Relaxed structures from a DFT study of a free-standing (001) film of 6 cation layers cut from brookite (Pbca) TiO2; indexed on a 9.2 × 5.4 × 5.1 Å cell, with 7 H2O taken up on each face per 50 Å² cell

They can include metastable forms, forms that only their symmetry keeps from distorting, and reference structures, such as a clean host or a free molecule. Many lattices were held, and may come from another functional. Learned potentials proposed many of the starting structures, and made any amorphous part.

A film (28 H, 62 O and 24 Ti atoms), relaxed in r2SCAN+rVV10:
114
Lattice="5.4414 0 0 0 9.1668 0 0 0 35.1" pbc="T T F"
O 0.008 3.719 7.022
H 4.822 4.466 7.075
H 5.004 2.974 7.443
H 3.471 6.668 7.367
H 1.495 8.834 7.644
O 3.874 5.864 7.728
O 2.312 8.358 7.827
H 1.215 4.111 8.046
H 2.604 4.946 8.29
H 3.794 9.021 8.439
H 4.362 6.14 8.557
O 1.887 4.414 8.722
H 2.147 7.86 8.673
O 4.665 9.039 8.901
H 4.78 8.125 9.29
H 2.507 1.265 9.743
O 3.151 1.994 9.768
O 0.371 2.588 9.758
H 5.192 3.336 9.76
H 0.62 6.726 9.867
O 5.074 6.632 9.963
H 2.627 6.196 10.137
O 2.194 7.063 10.093
Ti 4.925 1.099 10.645
Ti 2.181 3.505 10.58
O 3.556 4.606 10.75
O 0.971 0.127 10.787
O 3.586 0.066 11.529
O 0.813 4.548 11.464
Ti 4.793 5.775 11.67
Ti 2.071 8.092 11.72
O 4.842 2.12 12.269
O 2.125 2.526 12.251
O 3.299 6.681 12.568
O 0.562 7.132 12.578
Ti 0.532 3.436 13.136
Ti 3.245 1.242 13.157
O 4.634 4.706 13.356
O 1.916 9.114 13.398
O 4.629 0.124 14.07
O 1.904 4.531 14.051
Ti 3.242 5.802 14.262
Ti 0.51 8.007 14.276
O 3.324 2.149 14.814
O 0.605 2.503 14.8
O 4.836 6.726 15.167
O 2.119 7.084 15.164
Ti 4.94 1.208 15.703
Ti 2.202 3.445 15.707
O 3.537 4.704 15.925
O 0.818 9.106 15.94
O 3.538 0.123 16.615
O 0.813 4.523 16.611
Ti 4.923 5.795 16.843
Ti 2.209 8.012 16.836
O 4.841 2.145 17.374
O 2.12 2.502 17.373
O 3.325 6.726 17.726
O 0.605 7.083 17.732
Ti 3.243 1.213 18.257
Ti 0.516 3.43 18.268
O 4.628 4.707 18.488
O 1.911 9.107 18.491
O 4.628 0.121 19.177
O 1.907 4.523 19.163
Ti 3.227 5.792 19.401
Ti 0.521 8.029 19.393
O 3.328 2.139 19.938
O 0.606 2.498 19.937
O 4.841 6.734 20.291
O 2.12 7.089 20.299
Ti 4.924 1.217 20.841
Ti 2.214 3.422 20.825
O 3.538 4.706 21.031
O 0.82 9.113 21.052
O 3.532 0.122 21.747
O 0.809 4.529 21.704
Ti 4.922 5.823 21.946
Ti 2.191 8.017 21.967
O 4.866 2.099 22.533
O 2.163 2.549 22.526
O 3.323 6.701 22.831
O 0.601 7.107 22.853
Ti 3.373 1.19 23.431
Ti 0.653 3.507 23.383
O 4.581 4.649 23.573
O 1.91 9.131 23.638
O 1.754 4.709 24.315
O 4.608 0.021 24.354
Ti 3.241 5.682 24.457
Ti 0.544 8.088 24.523
H 0.097 1.611 24.966
O 0.531 2.479 25.009
O 3.092 2.046 25.14
H 2.105 2.14 25.236
O 5.015 6.577 25.335
O 2.355 7.173 25.342
H 2.976 7.92 25.338
H 0.217 5.848 25.36
H 3.385 3.54 25.811
O 3.501 4.455 26.2
H 0.578 3.278 26.428
O 0.837 8.997 26.381
H 3.804 1.555 26.545
H 4.372 4.437 26.662
H 0.12 0.362 26.813
H 1.509 8.694 27.056
O 0.413 3.778 27.273
O 4.291 1.28 27.374
H 1.231 4.253 27.457
H 4.693 2.084 27.735
H 3.16 7.558 27.653
H 3.344 9.048 28.026
O 2.717 8.301 28.078

A film (28 H, 62 O and 24 Ti atoms), relaxed in r2SCAN+rVV10:
114
Lattice="5.4414 0 0 0 9.1668 0 0 0 34.7" pbc="T T F"
H 4.4 4.361 7.019
H 3.393 6.842 7.019
O 4.758 3.47 7.18
O 3.759 6.013 7.357
H 1.37 9.011 7.491
H 4.039 3 7.64
O 2.227 8.577 7.598
H 1.15 4.186 7.674
H 2.492 5.068 7.88
H 3.833 9.042 8.06
H 4.277 6.237 8.184
O 1.867 4.412 8.285
H 2.116 7.987 8.39
O 4.714 9.022 8.498
H 0.12 2.938 8.681
H 4.795 8.115 8.913
H 2.687 1.394 9.011
O 3.324 2.073 9.284
O 0.614 2.404 9.332
H 0.619 6.715 9.49
O 5.072 6.622 9.579
O 2.19 7.028 9.72
H 2.625 6.159 9.779
Ti 2.173 3.451 10.228
Ti 4.951 1.091 10.274
O 3.5 4.645 10.372
O 0.914 0.024 10.486
O 3.563 0.07 11.106
O 0.796 4.496 11.052
Ti 4.771 5.718 11.252
Ti 2.076 8.052 11.342
O 2.154 2.49 11.834
O 4.867 2.102 11.867
O 3.331 6.667 12.201
O 0.591 7.07 12.221
Ti 3.277 1.175 12.772
Ti 0.542 3.426 12.754
O 4.643 4.668 12.971
O 1.945 9.08 13.033
O 1.923 4.494 13.649
O 4.653 0.094 13.665
Ti 3.258 5.778 13.876
Ti 0.529 7.949 13.882
O 3.342 2.117 14.418
O 0.622 2.469 14.406
O 4.84 6.695 14.784
O 2.123 7.043 14.781
Ti 4.959 1.172 15.312
Ti 2.221 3.403 15.311
O 3.548 4.67 15.537
O 0.826 9.071 15.558
O 3.548 0.09 16.219
O 0.825 4.487 16.217
Ti 4.934 5.754 16.458
Ti 2.217 7.984 16.451
O 4.855 2.111 16.98
O 2.135 2.468 16.978
O 3.335 6.693 17.339
O 0.616 7.048 17.346
Ti 3.26 1.179 17.865
Ti 0.532 3.396 17.874
O 4.642 4.672 18.099
O 1.926 9.073 18.103
O 4.642 0.089 18.784
O 1.921 4.489 18.77
Ti 3.238 5.76 19.009
Ti 0.533 7.993 19.003
O 3.34 2.106 19.545
O 0.618 2.465 19.544
O 4.85 6.702 19.901
O 2.13 7.054 19.909
Ti 4.936 1.184 20.45
Ti 2.226 3.388 20.434
O 3.549 4.673 20.641
O 0.831 9.08 20.662
O 0.821 4.496 21.311
O 3.543 0.089 21.356
Ti 4.932 5.788 21.554
Ti 2.202 7.985 21.576
O 4.877 2.067 22.141
O 2.175 2.516 22.133
O 3.335 6.669 22.439
O 0.612 7.073 22.462
Ti 3.386 1.156 23.04
Ti 0.666 3.474 22.99
O 4.592 4.617 23.181
O 1.921 9.099 23.246
O 1.766 4.676 23.923
O 4.62 9.155 23.962
Ti 3.252 5.65 24.064
Ti 0.555 8.055 24.13
H 0.109 1.578 24.573
O 0.543 2.445 24.616
O 3.105 2.015 24.748
H 2.118 2.108 24.844
O 5.023 6.546 24.944
O 2.364 7.139 24.949
H 0.225 5.817 24.976
H 2.985 7.886 24.95
H 3.398 3.508 25.419
O 3.512 4.423 25.809
H 0.593 3.252 26.029
O 0.851 8.966 25.987
H 3.822 1.53 26.151
H 4.384 4.407 26.269
H 0.138 0.334 26.42
H 1.526 8.665 26.661
O 0.431 3.757 26.872
O 4.312 1.256 26.98
H 1.25 4.232 27.051
H 4.714 2.061 27.339
H 3.187 7.533 27.266
H 3.365 9.027 27.629
O 2.738 8.278 27.681

A film (28 H, 62 O and 24 Ti atoms), relaxed in r2SCAN+rVV10:
114
Lattice="5.4414 0 0 0 9.1668 0 0 0 34.3" pbc="T T F"
H 1.668 0.228 7.007
H 0.663 6.912 7.003
O 2.024 1.119 7.171
O 1.03 7.741 7.341
H 4.081 4.747 7.476
H 1.305 1.586 7.634
O 4.937 5.182 7.583
H 3.859 0.396 7.662
H 5.202 8.683 7.866
H 1.1 4.71 8.05
H 1.546 7.516 8.169
O 4.575 0.169 8.274
H 4.826 5.77 8.376
O 1.98 4.729 8.49
H 2.831 1.648 8.666
H 2.062 5.637 8.904
H 5.395 3.189 9.001
O 3.323 2.179 9.321
O 0.591 2.51 9.272
H 3.326 7.037 9.479
O 2.338 7.128 9.567
O 4.899 6.723 9.709
H 5.334 7.592 9.768
Ti 4.881 1.131 10.217
Ti 2.218 3.491 10.262
O 0.768 9.105 10.359
O 3.62 4.56 10.476
O 3.505 0.086 11.041
O 0.829 4.512 11.095
Ti 2.036 8.032 11.242
Ti 4.785 5.7 11.33
O 4.861 2.094 11.82
O 2.135 2.482 11.857
O 3.299 6.678 12.21
O 0.598 7.08 12.191
Ti 3.251 1.159 12.741
Ti 0.544 3.412 12.759
O 4.653 4.67 13.023
O 1.91 9.081 12.958
O 4.63 0.088 13.637
O 1.92 4.489 13.654
Ti 3.237 5.8 13.872
Ti 0.522 7.971 13.865
O 3.33 2.111 14.397
O 0.611 2.461 14.402
O 4.83 6.707 14.774
O 2.106 7.056 14.772
Ti 4.932 1.18 15.298
Ti 2.223 3.406 15.301
O 3.531 4.677 15.548
O 0.814 9.077 15.526
O 3.533 0.09 16.207
O 0.809 4.49 16.203
Ti 4.919 5.76 16.442
Ti 2.196 7.989 16.45
O 4.843 2.114 16.961
O 2.123 2.469 16.968
O 3.319 6.701 17.331
O 0.6 7.056 17.338
Ti 3.247 1.18 17.85
Ti 0.524 3.41 17.857
O 4.634 4.68 18.096
O 1.91 9.079 18.092
O 4.629 0.093 18.774
O 1.912 4.493 18.751
Ti 3.22 5.764 18.999
Ti 0.511 7.99 19.001
O 3.336 2.114 19.527
O 0.613 2.462 19.526
O 4.832 6.709 19.897
O 2.113 7.059 19.902
Ti 4.921 1.199 20.434
Ti 2.206 3.369 20.427
O 3.523 4.681 20.646
O 0.812 9.082 20.663
O 3.533 0.089 21.341
O 0.79 4.5 21.276
Ti 4.899 5.758 21.54
Ti 2.192 8.012 21.558
O 4.844 2.091 22.109
O 2.144 2.492 22.089
O 3.308 6.688 22.442
O 0.582 7.076 22.479
Ti 0.658 3.47 22.969
Ti 3.407 1.138 23.058
O 4.615 4.659 23.204
O 1.938 9.084 23.259
O 1.823 4.61 23.822
O 4.676 0.066 23.94
Ti 3.224 5.679 24.037
Ti 0.562 8.038 24.082
H 0.108 1.578 24.532
O 0.544 2.447 24.59
O 3.104 2.041 24.733
H 2.116 2.133 24.821
O 4.851 6.661 25.028
O 2.119 6.991 24.979
H 0.047 5.982 25.3
H 3.38 3.534 25.396
H 2.611 7.521 25.634
O 3.462 4.442 25.81
H 0.615 3.401 25.922
O 0.867 9.001 26.026
H 3.896 1.654 26.132
H 4.341 4.46 26.25
H 0.24 0.487 26.434
H 1.583 8.774 26.638
O 0.504 3.991 26.714
H 4.138 7.584 26.667
H 1.361 4.425 26.822
O 4.412 1.429 26.96
O 3.418 8.05 27.131
H 4.779 2.258 27.297
H 3.774 8.941 27.295

A film (28 H, 62 O and 24 Ti atoms), relaxed in r2SCAN+rVV10:
114
Lattice="5.4414 0 0 0 9.1668 0 0 0 35.9" pbc="T T F"
H 0.528 2.926 7.005
O 2.665 2.65 7.197
H 4.408 2.938 7.324
H 2.505 1.769 7.571
O 5.303 3.177 7.659
H 2.496 3.27 7.939
O 1.935 0.09 8.528
H 0.956 0.132 8.618
H 4.003 0.194 8.67
H 1.058 4.619 8.793
H 2.146 8.452 9.046
H 0.201 2.689 9.161
O 1.917 4.503 9.223
O 4.725 0.005 9.281
H 2.578 1.352 9.75
H 4.714 7.456 9.987
O 0.421 2.538 10.127
H 2.595 6.275 10.117
O 3.149 2.038 10.16
H 0.665 6.793 10.209
O 5.123 6.625 10.321
O 2.232 7.137 10.377
H 4.414 3.945 10.639
Ti 2.039 3.519 10.829
Ti 4.868 1.012 10.917
O 3.736 4.442 11.134
O 0.873 0.043 11.316
O 3.561 0.03 11.911
O 0.871 4.541 11.884
Ti 2.078 8.056 12.059
Ti 4.839 5.768 12.263
O 4.794 2.122 12.634
O 2.065 2.457 12.643
O 3.283 6.599 12.946
O 0.579 7.063 12.99
Ti 3.225 1.23 13.502
Ti 0.54 3.293 13.497
O 4.663 4.693 13.777
O 1.945 9.041 13.796
O 4.644 0.096 14.449
O 1.911 4.48 14.454
Ti 3.206 5.755 14.697
Ti 0.535 8.023 14.689
O 3.314 2.106 15.196
O 0.594 2.459 15.191
O 4.842 6.702 15.572
O 2.121 7.042 15.584
Ti 4.901 1.164 16.098
Ti 2.197 3.402 16.089
O 3.534 4.668 16.328
O 0.81 9.075 16.34
O 3.531 0.089 17.009
O 0.808 4.484 17.002
Ti 4.931 5.783 17.221
Ti 2.212 7.979 17.257
O 4.827 2.115 17.766
O 2.111 2.463 17.764
O 3.334 6.695 18.131
O 0.61 7.044 18.137
Ti 0.508 3.397 18.643
Ti 3.229 1.2 18.677
O 4.63 4.672 18.889
O 1.912 9.068 18.897
O 4.628 0.084 19.57
O 1.909 4.49 19.559
Ti 3.261 5.746 19.802
Ti 0.521 7.985 19.808
O 3.32 2.114 20.33
O 0.601 2.453 20.312
O 4.846 6.69 20.705
O 2.126 7.042 20.705
Ti 4.958 1.169 21.203
Ti 2.185 3.435 21.209
O 3.518 4.675 21.449
O 0.806 9.059 21.447
O 3.496 0.106 22.122
O 0.776 4.455 22.102
Ti 4.937 5.806 22.395
Ti 2.177 7.869 22.402
O 2.14 2.477 22.908
O 4.876 2.015 22.953
O 3.365 6.699 23.263
O 0.654 7.035 23.259
Ti 3.32 1.176 23.634
Ti 0.642 3.466 23.84
O 4.6 4.609 23.986
O 1.847 9.121 24.017
O 1.846 4.62 24.585
O 4.424 9.019 24.762
Ti 3.294 5.588 24.982
Ti 0.679 8.096 25.069
H 3.745 8.524 25.26
O 0.487 2.548 25.522
O 3.038 2.034 25.579
H 2.055 2.202 25.692
O 5.008 6.616 25.743
H 0.123 1.685 25.78
O 2.297 7.115 25.77
H 3.447 2.865 25.912
H 0.139 5.931 26.153
O 3.435 4.582 26.618
H 2.516 7.265 26.736
O 0.8 9.079 26.676
H 0.572 3.865 26.855
H 1.659 0.031 27.105
H 4.157 4.772 27.229
H 1.762 4.711 27.282
O 0.784 4.669 27.374
H 0.222 7.854 27.962
O 2.856 7.752 28.24
H 0.213 6.353 28.332
H 3.751 7.517 28.577
O 0.053 7.234 28.705
H 2.188 7.505 28.895

A film (28 H, 62 O and 24 Ti atoms), relaxed in r2SCAN+rVV10:
114
Lattice="5.4414 0 0 0 9.1668 0 0 0 36" pbc="T T F"
H 3.243 1.657 7.021
O 5.379 1.929 7.21
H 1.681 1.646 7.338
H 5.219 2.811 7.582
O 2.576 1.41 7.675
H 5.21 1.31 7.952
O 4.649 4.492 8.54
H 3.671 4.451 8.632
H 1.279 4.388 8.686
H 3.775 9.129 8.811
H 4.862 5.297 9.059
O 4.635 0.082 9.238
H 2.918 1.896 9.179
O 2 4.579 9.296
H 5.297 3.231 9.761
H 1.988 6.296 10.002
O 3.139 2.045 10.145
H 5.312 7.476 10.134
O 0.427 2.546 10.171
H 3.381 6.958 10.224
O 2.398 7.127 10.336
O 4.948 6.614 10.393
H 1.693 0.64 10.655
Ti 4.758 1.066 10.844
Ti 2.143 3.573 10.933
O 1.013 0.144 11.151
O 3.59 4.541 11.329
O 3.59 0.041 11.898
O 0.836 4.553 11.928
Ti 4.794 5.696 12.075
Ti 2.115 7.986 12.28
O 4.784 2.126 12.655
O 2.073 2.463 12.652
O 3.295 6.685 13.005
O 0.559 7.149 12.961
Ti 3.261 1.292 13.509
Ti 0.499 3.358 13.52
O 4.66 4.707 13.813
O 1.94 9.057 13.791
O 4.63 0.103 14.469
O 1.917 4.486 14.464
Ti 3.244 5.729 14.705
Ti 0.479 7.997 14.711
O 3.314 2.12 15.21
O 0.593 2.473 15.211
O 4.834 6.711 15.602
O 2.116 7.048 15.585
Ti 4.917 1.182 16.114
Ti 2.18 3.407 16.112
O 0.811 9.08 16.343
O 3.525 4.673 16.354
O 3.529 0.093 17.022
O 0.804 4.491 17.024
Ti 2.204 7.965 17.242
Ti 4.915 5.772 17.267
O 4.835 2.119 17.78
O 2.112 2.469 17.781
O 0.604 7.049 18.145
O 3.322 6.697 18.152
Ti 3.224 1.171 18.665
Ti 0.511 3.406 18.673
O 4.628 4.68 18.913
O 1.905 9.07 18.903
O 4.626 0.094 19.58
O 1.903 4.49 19.588
Ti 3.228 5.76 19.833
Ti 0.508 7.979 19.818
O 3.327 2.11 20.344
O 0.605 2.472 20.346
O 4.819 6.71 20.734
O 2.095 7.04 20.715
Ti 4.955 1.183 21.216
Ti 2.233 3.381 21.233
O 0.815 9.078 21.441
O 3.527 4.672 21.465
O 3.534 0.058 22.133
O 0.782 4.507 22.167
Ti 2.125 7.891 22.432
Ti 4.837 5.864 22.454
O 4.868 2.086 22.935
O 2.142 2.492 22.913
O 3.27 6.657 23.281
O 0.564 7.091 23.273
Ti 3.345 1.046 23.684
Ti 0.597 3.501 23.695
O 1.851 9.113 23.969
O 4.595 4.672 24.06
O 4.513 0.072 24.754
O 1.873 4.409 24.763
Ti 0.49 8.203 25.04
Ti 3.204 5.583 25.077
H 2.453 2.853 25.53
O 2.911 1.988 25.625
O 0.128 2.721 25.735
O 4.888 6.731 25.765
O 2.133 7.054 25.754
H 4.63 2.482 25.883
H 2.307 1.348 26.089
H 0.053 6.086 26.176
H 0.321 3.481 26.325
H 2.653 7.594 26.37
O 1.071 0.06 26.593
H 0.429 0.757 26.774
O 3.468 4.814 26.833
H 2.64 4.461 27.19
O 0.578 4.778 27.617
H 5.043 4.712 27.664
H 0.782 5.659 28.02
H 3.603 6.317 28.008
H 0.92 7.979 27.96
O 3.55 7.079 28.611
O 0.896 7.292 28.659
H 4.462 7.229 28.909
H 1.821 7.28 28.979

A film (28 H, 62 O and 24 Ti atoms), relaxed in r2SCAN+rVV10:
114
Lattice="5.4414 0 0 0 9.1668 0 0 0 36.4" pbc="T T F"
H 0.524 2.927 7.017
O 2.658 2.653 7.208
H 4.404 2.94 7.334
H 2.501 1.772 7.584
O 5.298 3.179 7.67
H 2.49 3.274 7.949
O 1.931 0.089 8.55
H 0.952 0.13 8.636
H 3.998 0.19 8.682
H 1.054 4.619 8.806
H 2.142 8.451 9.068
H 0.197 2.688 9.172
O 1.913 4.501 9.235
O 4.72 0.001 9.292
H 2.575 1.349 9.761
H 4.712 7.455 9.998
O 0.418 2.535 10.138
H 2.592 6.272 10.13
O 3.146 2.036 10.171
H 0.662 6.791 10.221
O 5.12 6.623 10.332
O 2.229 7.134 10.39
H 4.411 3.942 10.651
Ti 2.037 3.516 10.841
Ti 4.865 1.01 10.928
O 3.733 4.44 11.145
O 0.868 0.04 11.328
O 3.558 0.027 11.922
O 0.868 4.538 11.894
Ti 2.075 8.053 12.072
Ti 4.835 5.765 12.273
O 4.79 2.12 12.643
O 2.061 2.454 12.652
O 3.28 6.597 12.957
O 0.576 7.06 13.001
Ti 3.222 1.226 13.512
Ti 0.537 3.29 13.506
O 4.66 4.691 13.787
O 1.943 9.039 13.808
O 4.642 0.094 14.457
O 1.909 4.478 14.462
Ti 3.202 5.752 14.708
Ti 0.53 8.019 14.7
O 3.313 2.105 15.205
O 0.593 2.456 15.2
O 4.838 6.702 15.582
O 2.116 7.038 15.595
Ti 4.899 1.163 16.106
Ti 2.196 3.399 16.099
O 3.531 4.667 16.338
O 0.807 9.072 16.351
O 3.526 0.087 17.016
O 0.806 4.484 17.009
Ti 4.93 5.784 17.233
Ti 2.206 7.977 17.267
O 4.825 2.114 17.772
O 2.109 2.46 17.771
O 3.332 6.696 18.141
O 0.609 7.042 18.151
Ti 0.505 3.401 18.647
Ti 3.228 1.194 18.68
O 4.631 4.675 18.899
O 1.914 9.063 18.91
O 4.631 0.082 19.575
O 1.911 4.491 19.561
Ti 3.256 5.755 19.813
Ti 0.522 7.981 19.828
O 3.32 2.108 20.335
O 0.604 2.455 20.316
O 4.835 6.697 20.719
O 2.116 7.033 20.731
Ti 4.963 1.173 21.201
Ti 2.194 3.433 21.205
O 3.526 4.671 21.449
O 0.806 9.058 21.465
O 3.498 0.076 22.139
O 0.793 4.484 22.105
Ti 4.918 5.811 22.413
Ti 2.161 7.849 22.442
O 4.85 2.04 22.917
O 2.126 2.472 22.895
O 3.337 6.668 23.287
O 0.621 7.048 23.296
Ti 3.314 1.158 23.617
Ti 0.638 3.475 23.803
O 4.588 4.604 23.974
O 1.862 9.092 24.067
O 1.811 4.591 24.668
O 4.476 9.125 24.781
Ti 3.284 5.553 25.024
Ti 0.691 8.08 25.123
O 0.477 2.443 25.421
H 0.025 1.585 25.458
O 3.033 2.015 25.558
H 2.04 2.125 25.633
H 3.981 9.065 25.627
O 4.962 6.605 25.774
O 2.23 6.995 25.841
H 3.401 2.875 25.904
H 0.136 5.964 26.16
H 2.712 7.53 26.517
O 3.557 4.432 26.576
O 0.752 8.988 26.721
H 0.715 3.408 26.801
H 4.328 4.538 27.148
H 1.261 0.417 27.305
H 1.861 4.283 27.345
H 4.6 8.738 27.448
O 3.621 8.677 27.466
O 0.998 3.9 27.608
H 3.278 0.348 27.816
H 1.62 2.45 28.274
O 1.954 1.54 28.498
H 1.631 1.35 29.383
